Relaxed point defects in ZrSn2O6 (Cmmm)

Each is one defect in a periodic cell, named by the atoms that it adds and removes. Nearby atoms may have rearranged, and its site needn't be the most stable one. Unless it was free, the lattice is the bulk crystal's, which may come from another functional.

Sn in place of one O atom (O71Sn25Zr12, charge +3, atomic moments summing to 0.8 μB), loosely relaxed in r2SCAN:
108
Lattice="10.1908 3.3946 -3.2177 0 -6.7892 -9.6532 0 6.7892 -9.6532" pbc="T T T"
Sn 7.356 1.006 -19.298
O 7.981 3.059 -19.303
O 3.428 2.048 -17.703
O 10.147 2.035 -17.688
O 10.113 4.683 -17.72
Sn 3.263 0.015 -17.606
Sn 6.672 3.528 -17.604
O 6.737 1.467 -17.454
O 8.849 -0.063 -16.146
Zr -0.001 -0.038 -16.072
O 4.69 -0.027 -16.096
Sn 6.777 -0.041 -16.063
Sn 3.373 3.388 -16.07
Zr 10.167 3.381 -16.084
O 8.058 3.479 -16.074
O 8.826 6.792 -16.114
O 2.053 -0.027 -16.017
O 5.405 3.47 -16.029
O 3.373 -2.087 -14.486
O 6.764 -1.331 -14.476
Zr 10.12 -0.024 -14.472
O 6.784 1.31 -14.485
O 3.386 2.054 -14.478
O 10.164 2.051 -14.494
Zr 0.02 3.376 -14.48
Sn 6.756 3.385 -14.474
O 3.365 4.704 -14.464
O 6.769 5.467 -14.487
Zr 10.106 6.766 -14.497
O 10.177 8.852 -14.462
Sn 3.431 -0.017 -14.44
Sn 3.39 -3.403 -12.874
O 5.412 -3.319 -12.922
O 8.043 -3.308 -12.88
O 2.101 -0.018 -12.859
O 4.736 -0.025 -12.854
Sn 6.777 0.011 -12.887
O 8.819 -0.025 -12.858
Sn 3.399 3.377 -12.876
O 5.46 3.358 -12.868
O 8.107 3.379 -12.91
O 4.688 6.769 -12.854
Sn 6.759 6.753 -12.898
O 1.363 -3.426 -12.8
O 1.332 3.382 -12.84
O 8.826 6.752 -12.823
O 6.748 8.26 -11.497
Sn 3.236 6.81 -11.357
O 0.025 -5.5 -11.259
Sn 6.656 -3.263 -11.331
O 3.434 -2.104 -11.255
Sn 3.423 -0.032 -11.262
Zr 10.169 -0.021 -11.258
O 0.005 1.301 -11.26
O 6.757 1.316 -11.264
O 3.445 2.055 -11.27
O 10.175 2.051 -11.272
Sn 6.847 3.33 -11.326
O 6.701 5.402 -11.302
O 10.171 8.836 -11.263
O 3.459 -4.744 -11.239
O 10.135 -2.115 -11.225
O 6.806 -1.278 -11.239
O 3.462 4.725 -11.222
O 1.314 -3.427 -9.658
Zr 0.027 -0.032 -9.667
O 2.125 -0.013 -9.656
O 4.742 -0.004 -9.66
Sn 6.795 0.041 -9.652
Sn 3.326 3.292 -9.666
O 1.328 3.383 -9.706
O 8.065 3.353 -9.663
O 5.452 3.604 -9.661
Sn 5.475 5.731 -9.664
Sn 3.359 -3.397 -9.649
O 5.454 -3.421 -9.639
O 8.84 0.009 -9.642
O 2.109 6.809 -9.644
O 9.012 6.782 -9.64
O 6.795 -1.273 -8.065
Sn 3.438 -0.033 -8.057
O 3.436 2.057 -8.055
Zr 0.087 3.34 -8.078
O 3.456 4.715 -8.094
O 10.187 4.685 -8.058
O 3.412 -2.105 -8.043
O 0.007 1.286 -8.047
O 6.746 1.322 -8.047
O 10.16 2.055 -8.046
Sn 6.842 3.334 -8.008
O 6.692 5.401 -8.011
O 2.12 -0.024 -6.459
O 4.739 -0.015 -6.451
O 1.415 3.378 -6.465
O 1.333 -3.43 -6.448
Zr 0.023 -0.038 -6.442
Sn 6.782 0.014 -6.423
Sn 3.448 3.377 -6.433
O 5.474 3.357 -6.449
O 8.082 3.386 -6.403
Zr 10.155 3.369 -6.437
Sn 3.435 -0.018 -4.86
O 6.779 1.32 -4.824
O 3.399 2.058 -4.822
Zr 0.151 3.344 -4.792
Sn 6.741 3.385 -4.832
O 2.055 -0.011 -3.299
Zr 10.103 3.382 -3.212

Sn in place of one O atom (O71Sn25Zr12, charge +5, atomic moments summing to 0.7 μB), loosely relaxed in r2SCAN:
108
Lattice="10.1908 3.3946 -3.2177 0 -6.7892 -9.6532 0 6.7892 -9.6532" pbc="T T T"
O 8.099 3.317 -19.365
O 6.707 1.299 -17.684
O 3.353 2.081 -17.698
Sn 6.791 3.388 -17.695
Sn 3.678 0.115 -17.521
Zr 0.038 -0.032 -16.088
O 2.181 -0.036 -16.117
Sn 6.873 -0.003 -16.054
O 8.894 0.015 -16.108
Sn 3.428 3.425 -16.074
O 5.47 3.368 -16.071
O 8.093 3.371 -16.1
Zr 10.18 3.4 -16.111
O 8.845 6.863 -16.148
O 4.828 0.012 -15.937
Zr 10.028 6.745 -14.557
Zr 0.046 -3.392 -14.457
O 3.383 -2.062 -14.499
O 6.802 -1.364 -14.483
O 0.039 -1.307 -14.483
O 0.052 1.308 -14.522
O 3.348 2.086 -14.478
O 10.16 2.124 -14.454
Zr 0.062 3.393 -14.51
Sn 6.776 3.387 -14.474
O 3.375 4.731 -14.469
O 10.181 4.761 -14.496
O 6.897 5.473 -14.51
Sn 3.403 0.01 -14.416
O 6.929 1.294 -14.42
O 4.795 6.745 -13.016
Sn 3.365 -3.361 -12.88
O 5.377 -3.422 -12.876
O 7.871 -3.45 -12.863
O 1.343 -3.337 -12.856
Zr 9.659 -2.787 -12.864
O 8.913 -0.453 -12.861
Sn 6.789 -0.069 -12.86
O 4.739 -0.01 -12.858
Sn 3.38 3.413 -12.893
O 8.1 3.448 -12.884
Sn 6.821 6.783 -12.906
O 8.855 6.874 -12.858
O 2.098 -0.01 -12.834
O 5.44 3.447 -12.848
O 1.321 3.48 -12.792
Sn 3.67 6.911 -11.422
O 0.132 -5.398 -11.342
Zr 0.022 -3.297 -11.27
Sn 3.439 -0.039 -11.263
O 6.905 1.297 -11.299
O 3.417 2.066 -11.335
O 10.144 2.124 -11.3
Sn 6.823 3.389 -11.287
O 6.788 5.488 -11.257
O 6.642 8.079 -11.267
O 3.363 -4.701 -11.237
Sn 6.618 -3.421 -11.213
O 3.417 -2.085 -11.248
O 6.749 -1.354 -11.23
O 10.188 4.758 -11.25
Zr 10.068 6.735 -11.214
O 3.278 4.802 -11.1
O 0.144 5.603 -11.017
O 2.124 0.05 -9.659
Sn 6.812 0.009 -9.654
Zr 0.016 0.053 -9.66
O 4.738 0.108 -9.663
Sn 3.584 3.114 -9.658
O 1.398 3.409 -9.662
O 5.537 3.396 -9.665
O 8.114 3.422 -9.656
Sn 1.713 5.388 -9.675
O 1.334 -3.355 -9.647
Sn 3.376 -3.358 -9.635
O 5.418 -3.425 -9.591
O 8.879 0.027 -9.628
O 4.652 6.825 -9.645
Sn 6.787 6.79 -9.641
O 8.842 6.887 -9.633
O 0.163 5.612 -8.311
O 3.265 4.805 -8.219
O 6.795 -1.327 -8.065
Sn 3.44 -0.035 -8.059
Zr 0.021 -3.302 -8.001
O 3.414 -2.078 -8.038
O 6.778 1.332 -8.05
O 3.383 2.066 -7.986
Sn 6.844 3.395 -8.036
O 6.767 5.477 -8.039
O 0.113 -5.401 -7.946
O 1.368 -3.328 -6.452
O 2.097 0.001 -6.484
O 4.72 -0.019 -6.453
Sn 6.761 -0.007 -6.466
O 1.311 3.494 -6.503
O 5.396 3.452 -6.525
Zr 0.01 -0.013 -6.419
Sn 3.347 3.414 -6.428
O 8.105 3.375 -6.374
Sn 3.388 0.01 -4.895
O 6.776 1.32 -4.861
Sn 6.61 3.369 -4.88
O 0.05 -1.3 -4.813
O 0.043 1.316 -4.801
O 3.343 2.087 -4.837
Zr 0.044 -0.01 -3.22
O 2.175 -0.01 -3.186

One O vacancy (O143Sn48Zr24, charge +2), relaxed in r2SCAN:
215
Lattice="-10.1908 -3.3946 -9.6532 0 6.7892 -12.871 10.1908 -10.1838 -3.2177" pbc="T T T"
O 0.098 -5.497 -24.194
Zr 0.027 -6.79 -22.531
Sn -3.403 -3.395 -22.529
O -1.34 -3.429 -22.544
Sn -6.789 -0.007 -22.527
O 0.02 -8.1 -20.933
O 0.021 -5.484 -20.933
O -3.399 -4.717 -20.926
O 3.388 -4.723 -20.904
Zr -0.01 -3.396 -20.92
O -3.398 -2.071 -20.925
O -6.78 -1.294 -20.912
Sn -3.428 0.001 -20.918
O -6.828 1.376 -20.935
O -2.099 -6.791 -19.306
Zr -0.002 -6.792 -19.303
O 2.107 -6.795 -19.265
O -5.458 -3.386 -19.33
Sn -3.404 -3.396 -19.317
O -1.347 -3.407 -19.319
O 1.323 -3.398 -19.31
Sn 3.37 -3.392 -19.302
Sn -6.794 0.002 -19.295
O -4.743 0.032 -19.313
O -2.119 0.024 -19.315
O -8.028 3.391 -19.29
O -5.378 3.398 -19.172
Zr -0.005 -10.185 -17.697
O -0.002 -8.112 -17.695
Sn -3.425 -6.789 -17.698
Sn 3.429 -6.791 -17.662
O 0 -5.477 -17.698
O -3.402 -4.714 -17.709
O 3.399 -4.715 -17.693
Zr -0.023 -3.396 -17.703
Sn 6.661 -3.391 -17.731
O -3.401 -2.068 -17.713
O 3.4 -2.077 -17.695
O -6.788 -1.318 -17.7
O -0.012 -1.315 -17.701
Sn -3.427 0.006 -17.698
O -6.787 1.326 -17.689
O -0.001 1.322 -17.696
O -3.363 2.079 -17.678
Sn -6.77 3.395 -17.619
O -1.339 -10.218 -16.075
O 1.341 -10.199 -16.085
O -2.108 -6.797 -16.093
Zr -0.004 -6.788 -16.087
O 2.11 -6.802 -16.066
O 4.736 -6.797 -16.066
O -5.455 -3.391 -16.127
Sn -3.4 -3.391 -16.106
O -1.344 -3.396 -16.091
O 1.325 -3.395 -16.094
Sn 3.369 -3.398 -16.082
O 5.415 -3.397 -16.085
O 7.954 -3.394 -16.086
Zr 9.892 -3.395 -16.088
O -8.853 -0.003 -16.087
Sn -6.792 -0.001 -16.088
O -4.735 0.005 -16.089
O -2.112 0.005 -16.089
Zr -0.007 -0.003 -16.09
O 2.107 0.006 -16.086
O 4.729 0.008 -16.09
Sn -3.387 3.399 -16.071
O -1.323 3.43 -16.071
O -5.446 3.395 -16.05
Sn -6.777 -3.399 -14.557
Zr 0.003 -10.178 -14.478
O 3.412 -8.895 -14.483
O -0.012 -8.113 -14.473
Sn -3.421 -6.788 -14.483
Sn 3.427 -6.799 -14.463
O 0 -5.474 -14.477
O 6.77 -5.459 -14.472
O -3.377 -4.716 -14.499
O 3.4 -4.719 -14.468
Zr -0.001 -3.395 -14.487
O -3.377 -2.071 -14.497
O 3.402 -2.077 -14.472
O -6.794 -1.329 -14.488
O -0.004 -1.316 -14.479
O 6.764 -1.329 -14.482
Sn -3.427 0 -14.483
Sn 3.424 0.001 -14.485
O -6.787 1.315 -14.475
O -0.01 1.323 -14.475
O -3.389 2.078 -14.465
O 3.413 2.098 -14.49
Zr 0.01 3.388 -14.473
O -3.413 4.727 -14.468
O 0.09 -12.285 -14.42
Sn 6.665 -3.393 -14.442
O -5.388 -3.394 -13.003
O -1.343 -10.238 -12.87
O 1.352 -10.174 -12.872
Sn 3.397 -10.183 -12.868
O -4.741 -6.764 -12.87
O -2.117 -6.773 -12.865
Zr -0.001 -6.784 -12.869
O 2.111 -6.817 -12.861
O 4.733 -6.81 -12.86
Sn 6.792 -6.787 -12.867
O -8.037 -3.397 -12.889
Sn -3.345 -3.394 -12.899
O -1.325 -3.395 -12.855
O 1.334 -3.395 -12.875
Sn 3.382 -3.397 -12.861
O 8.094 -3.395 -12.908
Sn -6.799 -0.008 -12.881
O -4.746 -0.027 -12.868
O -2.121 -0.014 -12.865
Zr -0.006 -0.006 -12.872
O 2.107 0.021 -12.878
O 4.73 0.018 -12.877
Sn -3.401 3.399 -12.861
O -1.337 3.448 -12.866
O 1.357 3.381 -12.868
O 5.437 -3.398 -12.827
Sn -6.588 -3.399 -11.437
O 3.363 -11.564 -11.278
Zr 0.008 -10.179 -11.265
O -3.398 -8.864 -11.265
O 3.413 -8.895 -11.251
O -0.013 -8.113 -11.264
O 6.791 -8.113 -11.263
Sn -3.431 -6.788 -11.264
Sn 3.424 -6.799 -11.253
O 0 -5.473 -11.26
O 6.8 -5.469 -11.262
O -3.477 -4.696 -11.26
O 3.391 -4.722 -11.259
Zr 0.023 -3.395 -11.255
Sn 6.791 -3.395 -11.258
O -3.476 -2.09 -11.261
O 3.394 -2.071 -11.263
O -0.005 -1.316 -11.262
Sn -3.435 0.003 -11.264
Sn 3.42 0.005 -11.276
O -0.014 1.323 -11.266
O -3.397 2.076 -11.257
Zr 0.013 3.389 -11.26
O 0.1 5.495 -11.323
O -6.828 -5.416 -11.246
O -6.834 -1.381 -11.242
O 1.342 -10.198 -9.658
O 5.449 -10.214 -9.654
O -4.744 -6.765 -9.655
O -2.122 -6.764 -9.657
Zr -0.001 -6.79 -9.652
O 2.107 -6.806 -9.652
O 4.734 -6.803 -9.652
Sn 6.79 -6.79 -9.652
O 8.851 -6.793 -9.653
O -5.606 -3.395 -9.655
Sn -3.389 -3.392 -9.654
O 1.354 -3.392 -9.654
Sn 3.419 -3.397 -9.658
O 5.472 -3.4 -9.658
O -4.748 -0.026 -9.655
O -2.127 -0.022 -9.655
Zr -0.008 -0.001 -9.655
O 2.103 0.014 -9.672
O -1.335 3.424 -9.666
O 1.346 3.405 -9.653
Sn 3.394 -10.19 -9.637
O -1.342 -3.394 -9.649
O 3.405 -4.719 -8.052
Zr 0.035 -3.395 -8.05
O 3.41 -2.076 -8.054
Sn 3.426 -0.001 -8.08
Sn 6.778 -10.183 -8.046
O 3.39 -8.869 -8.041
O -0.017 -8.11 -8.048
O 6.793 -8.116 -8.045
Sn 3.425 -6.795 -8.042
O 0.001 -5.472 -8.047
O 6.796 -5.474 -8.043
O -3.474 -4.694 -8.046
O -3.473 -2.09 -8.044
O -0.005 -1.315 -8.047
Sn -3.437 0.001 -8.047
O -0.016 1.318 -8.047
Zr -0.003 3.394 -8.042
Sn -6.578 -3.397 -7.869
O 5.429 -10.191 -6.474
O 2.099 -0.002 -6.478
O 8.086 -10.179 -6.395
Zr -0.001 -6.789 -6.436
O 2.106 -6.791 -6.437
O 4.732 -6.793 -6.435
Sn 6.787 -6.789 -6.435
Sn -3.332 -3.392 -6.407
O -1.311 -3.385 -6.443
O 1.351 -3.388 -6.431
Sn 3.41 -3.402 -6.447
O 5.462 -3.397 -6.436
O -2.116 -0.017 -6.444
Zr -0.008 -0.001 -6.439
O 6.765 -8.118 -4.827
Sn 3.42 -6.79 -4.828
O 6.797 -5.471 -4.822
O 3.401 -4.714 -4.833
Zr 0.02 -3.396 -4.819
O -3.361 -2.067 -4.806
O 3.404 -2.072 -4.839
O 0.017 -1.309 -4.811
O 0.01 1.306 -4.811
Sn 6.783 -6.791 -3.219
O 1.351 -3.382 -3.21
Sn 3.4 -3.396 -3.234
Zr 0.016 -0.001 -3.209
O 0.101 -1.293 -1.546
